Relaxed surfaces of RhCuAl2 (Cmme)

Miller indices refer to the conventional cell with roughly a = 5.1 Å, b = 8.1 Å, c = 5.1 Å. A slab's termination, or an adsorbate's site, needn't be the most stable one. Unless it was free, the lattice is the bulk crystal's, which may come from another functional.

A (110) slab (12 Al, 6 Cu and 6 Rh atoms), relaxed in r2SCAN:
24
Lattice="4.7668 0 0 0 5.1463 0 0 0 25.0819" pbc="T T F"
Al 2.016 2.531 6.981
Cu 2.1 0.031 7.219
Al 4.481 4.231 7.188
Rh 4.455 1.626 7.321
Al 1.02 0.901 9.328
Al 3.341 2.589 9.26
Rh 0.992 3.494 9.356
Cu 3.408 5.136 9.365
Cu 4.74 0.013 11.48
Rh 2.347 1.657 11.477
Al 4.72 2.583 11.451
Al 2.35 4.248 11.466
Al 3.694 0.898 13.615
Al 1.324 2.563 13.631
Rh 3.697 3.489 13.605
Cu 1.304 5.133 13.602
Cu 2.636 0.01 15.717
Rh 0.285 1.653 15.725
Al 2.703 2.557 15.822
Al 0.257 4.245 15.754
Rh 1.589 3.521 17.761
Al 1.563 0.915 17.894
Cu 3.944 5.115 17.863
Al 4.027 2.615 18.101

A (111) slab (16 Al, 8 Cu and 8 Rh atoms), relaxed in r2SCAN:
32
Lattice="4.7668 0 0 2.0642 6.7042 0 0 0 27.0311" pbc="T T F"
Al 0.545 1.317 7.417
Al 6.037 5.58 7.714
Cu 2.902 1.956 7.857
Rh 3.767 6.137 8.42
Rh 5.164 3.308 8.825
Al 2.754 4.048 9.203
Cu 4.126 0.662 9.533
Al 1.722 1.356 10.011
Al 5.136 5.305 10.461
Al 4.076 2.718 11.016
Cu 2.767 5.95 11.059
Rh 1.714 3.369 11.621
Rh 3.055 0.586 12.127
Al 0.668 1.282 12.668
Cu 4.105 4.641 12.704
Al 1.716 5.318 13.27
Al 3.051 2.583 13.761
Cu 5.429 3.26 14.327
Al 4.099 6.618 14.363
Rh 4.414 0.61 14.905
Rh 3.053 4.532 15.41
Cu 1.999 1.951 15.972
Al 5.458 5.183 16.015
Al 4.398 2.596 16.57
Al 3.045 6.545 17.02
Cu 3.343 0.535 17.498
Al 2.013 3.852 17.828
Rh 4.369 4.593 18.206
Rh 1 1.763 18.611
Cu 1.865 5.945 19.174
Al 3.497 2.321 19.317
Al 4.222 6.584 19.614

A (221) slab (24 Al, 12 Cu and 12 Rh atoms), relaxed in r2SCAN:
48
Lattice="4.7668 0 0 2.0642 11.1534 0 0 0 26.9248" pbc="T T F"
Al 0.554 0.463 7.442
Cu 2.896 1.298 7.696
Rh 5.161 2.755 8.31
Al 2.735 3.686 8.312
Al 6.042 9.326 8.439
Rh 3.775 10.102 8.956
Al 5.183 5.165 9.152
Cu 2.802 5.964 9.538
Cu 4.106 0.416 9.638
Al 1.717 1.248 9.918
Rh 5.18 7.472 10.147
Al 2.764 8.326 10.322
Al 4.04 2.845 10.466
Rh 1.695 3.634 10.883
Al 5.134 9.861 11.151
Cu 4.116 5.161 11.502
Cu 2.76 10.686 11.514
Al 1.718 5.996 11.826
Rh 3.053 1.105 12.146
Al 4.09 7.541 12.434
Al 0.66 1.956 12.459
Rh 1.721 8.372 12.822
Al 3.058 3.517 13.114
Cu 5.439 4.343 13.46
Cu 4.095 9.904 13.464
Al 6.476 10.73 13.811
Rh 3.046 5.875 14.103
Al 2.042 1.138 14.465
Al 5.443 6.706 14.491
Rh 4.417 1.989 14.778
Al 3.048 8.251 15.098
Cu 2.007 3.561 15.411
Cu 5.418 9.086 15.423
Al 4.4 4.386 15.774
Rh 3.072 10.613 16.042
Al 3.43 0.248 16.459
Al 2.003 5.921 16.603
Rh 4.354 6.775 16.778
Al 0.985 1.845 17.007
Cu 3.363 2.677 17.287
Cu 1.965 8.283 17.387
Al 4.351 9.083 17.773
Rh 0.991 4.145 17.969
Al 3.491 4.921 18.486
Rh 2.309 0.339 18.615
Al 2.032 10.561 18.613
Cu 4.574 1.796 19.229
Al 2.148 2.631 19.483

A (112) slab (20 Al, 10 Cu and 10 Rh atoms), relaxed in r2SCAN:
40
Lattice="4.7668 0 0 -0.6385 10.0166 0 0 0 24.274" pbc="T T F"
Al 3.325 9.8 7.233
Cu 1.521 4.6 7.411
Al 0.574 2.217 7.606
Rh 2.45 7.263 7.601
Al 3.846 5.101 7.907
Rh 1.666 0.052 8.02
Al 0.045 7.794 8.04
Cu 2.91 2.689 8.187
Al 1.359 6.018 9.425
Cu 4.119 0.935 9.458
Rh 0.342 3.628 9.721
Al 2.433 8.627 9.684
Al 1.735 1.36 10.142
Rh 3.775 6.395 10.195
Al 2.726 4.086 10.419
Cu 0.046 9.039 10.441
Al 4.086 2.277 11.631
Cu 1.398 7.276 11.613
Al 0.352 4.959 11.922
Rh 2.419 9.942 11.913
Rh 1.71 2.719 12.361
Al 3.776 7.702 12.352
Al 0.681 0.367 12.643
Cu 2.73 5.385 12.661
Cu 4.082 3.621 13.833
Al 1.402 8.575 13.855
Al 3.032 1.284 14.132
Rh 0.354 6.266 14.079
Al 1.695 4.033 14.59
Rh 3.786 9.032 14.553
Cu 0.648 1.709 14.816
Al 2.769 6.642 14.849
Cu 1.218 9.971 16.087
Al 4.084 4.867 16.234
Rh 3.1 2.592 16.254
Al 0.282 7.56 16.367
Al 4.193 0.427 16.668
Rh 1.678 5.397 16.673
Cu 2.608 8.06 16.863
Al 0.804 2.861 17.041
